Relaxed structures: Y3Si5 on ZnS(001)

The contact is strained to fit the semiconductor's face, in one or more orientations, and the learned potential PET-MAD chose the terminations. DFT then relaxed each cell, with the semiconductor's middle held.

A periodic cell with two interfaces (S41Si22Y18Zn36), relaxed in r2SCAN:
117
Lattice="7.6198 0 0 0 7.6198 0 1.817 -0.5169 40.7604" pbc="T T T"
S 3.81 1.905 0.673
S 7.62 1.905 0.673
S 3.81 5.715 0.673
S 7.62 5.715 0.673
Zn 1.905 1.905 2.021
Zn 5.715 1.905 2.021
Zn 1.905 5.715 2.021
Zn 5.715 5.715 2.021
S 1.905 0 3.368
S 5.715 0 3.368
S 1.905 3.81 3.368
S 5.715 3.81 3.368
Zn 3.81 0 4.715
Zn 7.62 0 4.715
Zn 3.81 3.81 4.715
Zn 7.62 3.81 4.715
S 7.634 5.717 6.042
S 3.797 1.897 6.092
S 7.615 1.891 6.074
S 3.809 5.723 6.06
Zn 5.714 1.86 7.437
Zn 1.902 5.727 7.401
Zn 5.733 5.736 7.373
Zn 1.884 1.875 7.451
S 1.911 3.827 8.742
S 5.788 3.831 8.695
S 5.703 -0.052 8.802
S 1.82 -0.04 8.83
Zn 3.88 3.768 9.962
Zn 7.646 3.97 10.124
Zn 3.739 7.377 10.078
Zn 7.559 0.03 10.286
S 4.05 1.816 11.331
S 7.667 2.076 11.451
S 3.666 5.402 11.603
S 7.384 5.772 11.717
Y 2.132 2.86 13.013
Y 5.811 3.575 13.015
Y 4.792 7.415 13.127
Y 8.017 6.257 14.457
Si 2.45 0.54 14.576
Si 6.814 1.269 14.839
S 5.235 5.495 14.824
Si 4.176 2.044 14.979
Si 7.869 3.387 15.056
Si 1.725 4.681 16.388
Y 3.751 6.861 16.831
Si 6.583 0.134 16.974
Y 1.435 1.776 17.195
Si 4.674 2.053 17.241
Y 6.292 4.552 17.209
Si 0.821 6.492 17.615
Si 3.448 4.035 17.778
Si 6.718 2.25 18.915
Si 2.128 7.358 19.435
Si 4.073 5.501 19.616
Y 1.311 4.52 19.795
Y 6.596 7.141 19.914
Y 3.905 2.15 19.952
Si 6.042 4.207 20.154
Si 1.07 1.675 20.304
Si 4.421 0.026 21.823
Si 7.154 5.182 22.018
Y 6.601 2.259 22.16
Y 1.567 -0.268 22.509
Y 4.251 4.832 22.528
Si 3.558 1.986 22.945
Si 1.462 4.103 22.856
Si 6.347 7.056 23.116
Si 5.117 2.709 24.645
Si 7.074 1.182 24.735
Si 2.198 5.478 24.691
Y 4.269 -0.128 24.894
Y 6.972 4.88 24.995
Y 2.009 2.616 25.41
S 2.918 0.684 27.075
S 6.475 6.633 27.186
Y 5.778 1.694 27.283
Y 1.679 5.861 27.522
S 7.892 3.432 27.603
S 3.903 3.782 28.068
Zn 4.839 5.977 28.669
Zn 1.911 3.283 29.348
Zn 3.259 -0.053 29.397
Zn 5.294 3.422 29.94
S 5.668 1.322 30.515
S 1.908 1.398 30.625
S 1.738 5.27 30.56
S 5.657 5.381 30.859
Zn 7.549 1.344 31.945
Zn 3.785 1.444 32.042
Zn 3.61 5.278 31.979
Zn 7.62 5.169 32.055
S 7.556 3.239 33.341
S 3.731 3.354 33.347
S 7.556 7.11 33.358
S 3.718 7.153 33.364
Zn 1.83 3.283 34.703
Zn 5.646 3.297 34.692
Zn 1.821 7.116 34.715
Zn 5.64 7.101 34.696
S 1.817 1.388 36.046
S 5.627 1.388 36.046
S 1.817 5.198 36.046
S 5.627 5.198 36.046
Zn 3.722 1.388 37.393
Zn 7.532 1.388 37.393
Zn 3.722 5.198 37.393
Zn 7.532 5.198 37.393
S 3.722 3.293 38.74
S 7.532 3.293 38.74
S 3.722 7.103 38.74
S 7.532 7.103 38.74
Zn 1.817 3.293 40.087
Zn 5.627 3.293 40.087
Zn 1.817 7.103 40.087
Zn 5.627 7.103 40.087
